Relaxed surfaces of Ni3Al6Cu6Au2Ag2 (I4/mmm)

Miller indices refer to the conventional cell with roughly a = 3.0 Å, c = 57.5 Å. A slab's termination, or an adsorbate's site, needn't be the most stable one. Unless it was free, the lattice is the bulk crystal's, which may come from another functional.

A (001) slab (2 Ag, 6 Al, 2 Au, 6 Cu and 3 Ni atoms), relaxed in r2SCAN with the first 10 atoms held:
19
Lattice="2.927 0 0 0 2.927 0 0 0 41.5759" pbc="T T F"
Au 0 0 5.966
Al 1.463 1.463 7.637
Ni 0 0 9.067
Al 1.463 1.463 10.452
Cu 0 0 11.89
Cu 1.463 1.463 13.266
Cu 0 0 14.643
Al 1.463 1.463 16.074
Ni 0 0 17.469
Al 1.463 1.463 18.864
Cu 0 0 20.294
Cu 1.463 1.463 21.669
Cu 0 0 23.043
Al 1.463 1.463 24.482
Ni 0 0 25.886
Al 1.463 1.463 27.266
Au 0 0 28.976
Ag 1.463 1.463 31.091
Ag 0 0 33.07

A (001) slab with O added as an adsorbate (10 Ag, 30 Al, 10 Au, 30 Cu, 15 Ni and 1 O atoms), relaxed in r2SCAN with the first 50 atoms held:
96
Lattice="2.927 5.8539 0 -5.8539 2.927 0 0 0 41.5759" pbc="T T F"
Au 0 0 5.966
Au -2.927 2.927 5.966
Au 0 2.927 5.966
Au -2.927 5.854 5.966
Au 0 5.854 5.966
Al -1.463 1.463 7.637
Al -4.39 4.39 7.637
Al -1.463 4.39 7.637
Al 1.463 4.39 7.637
Al -1.463 7.317 7.637
Ni 0 0 9.067
Ni -2.927 2.927 9.067
Ni 0 2.927 9.067
Ni -2.927 5.854 9.067
Ni 0 5.854 9.067
Al -1.463 1.463 10.452
Al -4.39 4.39 10.452
Al -1.463 4.39 10.452
Al 1.463 4.39 10.452
Al -1.463 7.317 10.452
Cu 0 0 11.89
Cu -2.927 2.927 11.89
Cu 0 2.927 11.89
Cu -2.927 5.854 11.89
Cu 0 5.854 11.89
Cu -1.463 1.463 13.266
Cu -4.39 4.39 13.266
Cu -1.463 4.39 13.266
Cu 1.463 4.39 13.266
Cu -1.463 7.317 13.266
Cu 0 0 14.643
Cu -2.927 2.927 14.643
Cu 0 2.927 14.643
Cu -2.927 5.854 14.643
Cu 0 5.854 14.643
Al -1.463 1.463 16.074
Al -4.39 4.39 16.074
Al -1.463 4.39 16.074
Al 1.463 4.39 16.074
Al -1.463 7.317 16.074
Ni 0 0 17.469
Ni -2.927 2.927 17.469
Ni 0 2.927 17.469
Ni -2.927 5.854 17.469
Ni 0 5.854 17.469
Al -1.463 1.463 18.864
Al -4.39 4.39 18.864
Al -1.463 4.39 18.864
Al 1.463 4.39 18.864
Al -1.463 7.317 18.864
Cu 0 0 20.289
Cu -2.927 2.927 20.289
Cu 0 2.927 20.289
Cu -2.927 5.854 20.289
Cu 0 5.854 20.289
Cu -1.462 1.464 21.66
Cu -4.39 4.39 21.665
Cu -1.465 4.39 21.66
Cu 1.464 4.389 21.66
Cu -1.464 7.319 21.66
Cu -2.925 2.925 23.033
Cu -0.002 2.929 23.033
Cu -2.925 5.856 23.033
Cu 0 5.854 23.028
Cu 2.925 5.852 23.033
Al -1.465 1.462 24.477
Al -4.39 4.39 24.47
Al -1.462 4.391 24.477
Al 1.462 4.392 24.477
Al -1.462 7.316 24.477
Ni 0.001 0.003 25.879
Ni -2.93 2.928 25.879
Ni 0.003 2.926 25.879
Ni -2.928 5.851 25.879
Ni 0 5.854 25.899
Al -4.39 4.39 27.248
Al -1.461 1.471 27.257
Al -1.466 4.383 27.257
Al 1.471 4.388 27.257
Al -1.471 7.32 27.257
Au 0 5.854 28.95
Au -0.01 0.01 28.958
Au -2.937 2.917 28.958
Au 0.01 2.937 28.958
Au -2.917 5.844 28.958
Ag -4.39 4.39 31.025
Ag -1.462 1.479 31.073
Ag -1.465 4.375 31.073
Ag 1.479 4.389 31.073
Ag -1.479 7.319 31.073
Ag 0 5.854 33.007
Ag -2.876 2.88 33.073
Ag -0.051 2.974 33.073
Ag 2.88 5.803 33.073
Ag -2.88 5.905 33.073
O -4.39 4.39 33.706

A (001) slab with O added as an adsorbate (10 Ag, 30 Al, 10 Au, 30 Cu, 15 Ni and 1 O atoms), relaxed in r2SCAN with the first 45 atoms held:
96
Lattice="2.927 5.8539 0 -5.8539 2.927 0 0 0 41.5759" pbc="T T F"
Ag 0 0 6
Ag -2.927 2.927 6
Ag 0 2.927 6
Ag -2.927 5.854 6
Ag 0 5.854 6
Ag -1.463 1.463 7.975
Ag -4.39 4.39 7.975
Ag -1.463 4.39 7.975
Ag 1.463 4.39 7.975
Ag -1.463 7.317 7.975
Au 0 0 10.088
Au -2.927 2.927 10.088
Au 0 2.927 10.088
Au -2.927 5.854 10.088
Au 0 5.854 10.088
Al -1.463 1.463 11.802
Al -4.39 4.39 11.802
Al -1.463 4.39 11.802
Al 1.463 4.39 11.802
Al -1.463 7.317 11.802
Ni 0 0 13.186
Ni -2.927 2.927 13.186
Ni 0 2.927 13.186
Ni -2.927 5.854 13.186
Ni 0 5.854 13.186
Al -1.463 1.463 14.59
Al -4.39 4.39 14.59
Al -1.463 4.39 14.59
Al 1.463 4.39 14.59
Al -1.463 7.317 14.59
Cu 0 0 16.029
Cu -2.927 2.927 16.029
Cu 0 2.927 16.029
Cu -2.927 5.854 16.029
Cu 0 5.854 16.029
Cu -1.463 1.463 17.404
Cu -4.39 4.39 17.404
Cu -1.463 4.39 17.404
Cu 1.463 4.39 17.404
Cu -1.463 7.317 17.404
Cu 0 0 18.781
Cu -2.927 2.927 18.781
Cu 0 2.927 18.781
Cu -2.927 5.854 18.781
Cu 0 5.854 18.781
Al -1.462 1.464 20.21
Al -4.391 4.391 20.21
Al -1.463 4.39 20.209
Al 1.464 4.39 20.21
Al -1.463 7.318 20.209
Ni -5.852 2.925 21.604
Ni -2.926 2.927 21.606
Ni -0.001 2.929 21.605
Ni -2.926 5.854 21.607
Ni 0 5.855 21.603
Al -1.461 1.462 23.007
Al -4.394 4.392 23.006
Al -1.463 4.39 23.006
Al 1.463 4.393 23.006
Al -1.46 7.317 23.006
Cu -2.929 2.927 24.438
Cu -0.003 2.933 24.436
Cu -2.925 5.856 24.43
Cu -0.001 5.852 24.437
Cu -2.921 8.775 24.434
Cu -1.462 1.458 25.808
Cu -4.391 4.396 25.809
Cu -1.463 4.399 25.819
Cu 1.469 4.389 25.82
Cu -1.468 7.309 25.825
Cu 0.003 0.011 27.196
Cu -2.925 2.929 27.187
Cu -0.004 2.918 27.192
Cu -2.936 5.841 27.21
Cu 0.01 5.855 27.207
Al -1.464 1.468 28.638
Al -1.455 4.387 28.629
Al 1.461 4.382 28.626
Al -1.462 7.325 28.62
Al -4.397 4.38 28.65
Ni -2.944 5.845 29.998
Ni 0.05 5.855 30.027
Ni -0.018 0.022 30.055
Ni -2.897 2.92 30.054
Ni -0.04 2.902 30.055
Al 1.496 4.366 31.422
Al -1.481 4.507 31.412
Al -1.444 7.29 31.355
Al -1.468 1.406 31.537
Al -4.413 4.435 31.476
Au -2.877 3.15 33.13
Au -0.078 3.316 33.142
Au -2.622 8.501 33.177
O -1.544 0.99 33.275
Au -3.33 5.838 33.459
Au -0.718 6.075 33.518

A (001) slab with O added as an adsorbate (10 Ag, 30 Al, 10 Au, 30 Cu, 15 Ni and 1 O atoms), relaxed in r2SCAN with the first 45 atoms held:
96
Lattice="2.927 5.8539 0 -5.8539 2.927 0 0 0 41.5759" pbc="T T F"
Ag 0 0 6
Ag -2.927 2.927 6
Ag 0 2.927 6
Ag -2.927 5.854 6
Ag 0 5.854 6
Ag -1.463 1.463 7.975
Ag -4.39 4.39 7.975
Ag -1.463 4.39 7.975
Ag 1.463 4.39 7.975
Ag -1.463 7.317 7.975
Au 0 0 10.088
Au -2.927 2.927 10.088
Au 0 2.927 10.088
Au -2.927 5.854 10.088
Au 0 5.854 10.088
Al -1.463 1.463 11.802
Al -4.39 4.39 11.802
Al -1.463 4.39 11.802
Al 1.463 4.39 11.802
Al -1.463 7.317 11.802
Ni 0 0 13.186
Ni -2.927 2.927 13.186
Ni 0 2.927 13.186
Ni -2.927 5.854 13.186
Ni 0 5.854 13.186
Al -1.463 1.463 14.59
Al -4.39 4.39 14.59
Al -1.463 4.39 14.59
Al 1.463 4.39 14.59
Al -1.463 7.317 14.59
Cu 0 0 16.029
Cu -2.927 2.927 16.029
Cu 0 2.927 16.029
Cu -2.927 5.854 16.029
Cu 0 5.854 16.029
Cu -1.463 1.463 17.404
Cu -4.39 4.39 17.404
Cu -1.463 4.39 17.404
Cu 1.463 4.39 17.404
Cu -1.463 7.317 17.404
Cu 0 0 18.781
Cu -2.927 2.927 18.781
Cu 0 2.927 18.781
Cu -2.927 5.854 18.781
Cu 0 5.854 18.781
Al -1.464 1.464 20.212
Al -4.391 4.391 20.212
Al -1.464 4.391 20.212
Al 1.463 4.392 20.212
Al -1.464 7.318 20.212
Ni -0.001 0.001 21.607
Ni -2.929 2.929 21.607
Ni -0.001 2.929 21.607
Ni -2.928 5.855 21.608
Ni -0.001 5.855 21.607
Al -1.465 1.465 23.008
Al -4.394 4.393 23.009
Al -1.465 4.391 23.008
Al 1.462 4.394 23.008
Al -1.464 7.319 23.008
Cu -0.001 0.002 24.44
Cu -2.931 2.93 24.44
Cu -0.003 2.931 24.44
Cu -2.929 5.857 24.437
Cu -0.002 5.855 24.44
Cu -1.466 1.467 25.814
Cu -4.39 4.397 25.82
Cu -1.47 4.397 25.82
Cu 1.465 4.39 25.82
Cu -1.47 7.317 25.82
Cu -0.004 0.008 27.198
Cu -2.93 2.926 27.198
Cu -0.008 2.93 27.198
Cu -2.93 5.857 27.214
Cu 0.002 5.858 27.197
Al -1.467 1.468 28.636
Al -4.395 4.387 28.637
Al -1.46 4.394 28.636
Al 1.453 4.395 28.636
Al -1.467 7.329 28.636
Ni -2.931 5.858 29.99
Ni -0.025 0.038 30.052
Ni -2.91 2.898 30.052
Ni -0.037 2.911 30.052
Ni 0.03 5.878 30.051
Al -4.373 4.425 31.417
Al -1.498 4.417 31.416
Al 1.489 4.375 31.415
Al -1.488 7.291 31.414
Al -1.469 1.467 31.527
Au 0.243 3.042 33.133
Au -3.036 3.185 33.141
Au -0.268 5.757 33.144
Au -2.824 8.528 33.135
O -1.467 1.462 33.339
Au -2.937 5.858 33.433
